Relaxed structures: Mn2TiS4

Films of Mn2TiS4 with (010) faces were cut to different thicknesses. Each has the bulk's composition, and bare surfaces. Indices refer to the conventional cell of the ordered crystal (Cm). The in-plane lattice was held at the bulk's, and all atoms relaxed.

The (010) surface of Mn2TiS4 (Cm), 4.8 Å film, spin-polarized, relaxed in PBEsol:
21
Lattice="10.7825 -0.0015 0 -0.3254 5.7087 0 0 0 16.1991" pbc="T T F"
S 1.33 3.668 5.269
S 4.224 1.814 5.956
S 9.189 0.937 6.285
S 6.103 5.361 6.446
Ti 10.623 2.689 6.654
Mn 2.58 2.902 6.835
Mn 5.008 3.587 6.968
Mn 10.334 0.408 8.1
Mn 7.703 0.539 8.1
Ti 5.015 0.871 8.1
S 1.373 1.557 8.1
S 6.658 2.626 8.1
S 9.373 4 8.1
S 3.302 4.515 8.1
Mn 5.008 3.587 9.231
Mn 2.58 2.902 9.364
Ti 10.623 2.689 9.545
S 6.103 5.361 9.753
S 9.189 0.937 9.914
S 4.224 1.814 10.243
S 1.33 3.668 10.93

The (010) surface of Mn2TiS4 (Cm), 4.8 Å film, spin-polarized, relaxed in r2SCAN (doubtful):
21
Lattice="11.7371 0.1976 0 -0.2487 6.2784 0 0 0 16.1991" pbc="T T F"
S 0.891 4.125 5.237
S 4.55 2.091 6.122
S 10.246 1.107 6.283
Mn 2.749 3.567 6.5
S 6.793 6.165 6.455
Ti 11.444 3.041 6.634
Mn 5.857 4.033 6.6
Mn 11.611 0.199 8.1
Mn 8.635 0.497 8.1
Ti 5.61 1.153 8.1
S 1.409 1.979 8.1
S 7.286 2.808 8.1
S 10.201 4.381 8.1
S 3.894 5.097 8.1
Ti 11.444 3.041 9.565
Mn 5.857 4.033 9.599
Mn 2.749 3.567 9.699
S 6.793 6.165 9.744
S 10.246 1.107 9.916
S 4.55 2.091 10.077
S 0.891 4.125 10.962

The (010) surface of Mn2TiS4 (Cm), 6.4 Å film, spin-polarized, relaxed in PBEsol:
28
Lattice="10.7825 -0.0015 0 -0.3254 5.7087 0 0 0 17.7986" pbc="T T F"
S 9.506 1.017 6.022
S 0.971 4.758 6.114
S 3.913 1.574 6.201
S 6.179 4.951 6.203
Mn 2.505 3.204 6.737
Ti 10.44 2.977 6.761
Mn 5.153 3.187 7.055
Mn 7.994 0.283 7.626
Ti 5.201 0.403 7.815
Mn 0.017 0.059 7.914
S 8.973 4.059 8.084
S 1.161 2.058 8.183
S 6.668 2.177 8.219
S 3.746 4.061 8.425
S 9.3 1.206 9.373
S 6.389 4.911 9.616
S 1.114 5.032 9.58
S 3.744 1.205 9.715
Mn 5.246 2.912 9.885
Ti 10.429 3.256 9.983
Mn 2.44 3.138 10.173
Mn 10.707 0.332 10.743
Ti 5.211 0.124 11.038
Mn 8.059 0.349 11.061
S 0.95 2.097 11.596
S 9.142 4.428 11.598
S 6.525 1.903 11.685
S 3.952 3.872 11.777

The (010) surface of Mn2TiS4 (Cm), 8.0 Å film, spin-polarized, relaxed in PBEsol (doubtful):
35
Lattice="10.7825 -0.0015 0 -0.3254 5.7087 0 0 0 19.3982" pbc="T T F"
S 0.949 4.609 5.927
S 4.067 1.666 6.043
S 9.311 0.963 6.263
S 6.297 4.956 6.342
Ti 10.399 2.937 6.735
Mn 2.531 3.152 6.674
Mn 5.16 3.246 7.069
Ti 5.21 0.493 7.784
Mn 0.018 0.018 7.88
Mn 7.899 0.232 7.985
S 1.213 1.989 8.075
S 6.778 2.26 8.105
S 8.922 4.014 8.075
S 3.627 4.227 8.176
S 9.294 1.04 9.699
S 3.844 1.326 9.699
Mn 5.392 2.914 9.699
Mn 2.462 3.118 9.699
Ti 10.444 3.174 9.699
S 1.082 5.001 9.699
S 6.234 5.098 9.699
S 3.627 4.227 11.222
S 1.213 1.989 11.323
S 6.778 2.26 11.293
S 8.922 4.014 11.324
Mn 7.899 0.232 11.413
Mn 0.018 0.018 11.518
Ti 5.21 0.493 11.614
Mn 5.16 3.246 12.329
Ti 10.399 2.937 12.664
Mn 2.531 3.152 12.724
S 9.311 0.963 13.135
S 6.297 4.956 13.057
S 4.067 1.666 13.356
S 0.949 4.609 13.471
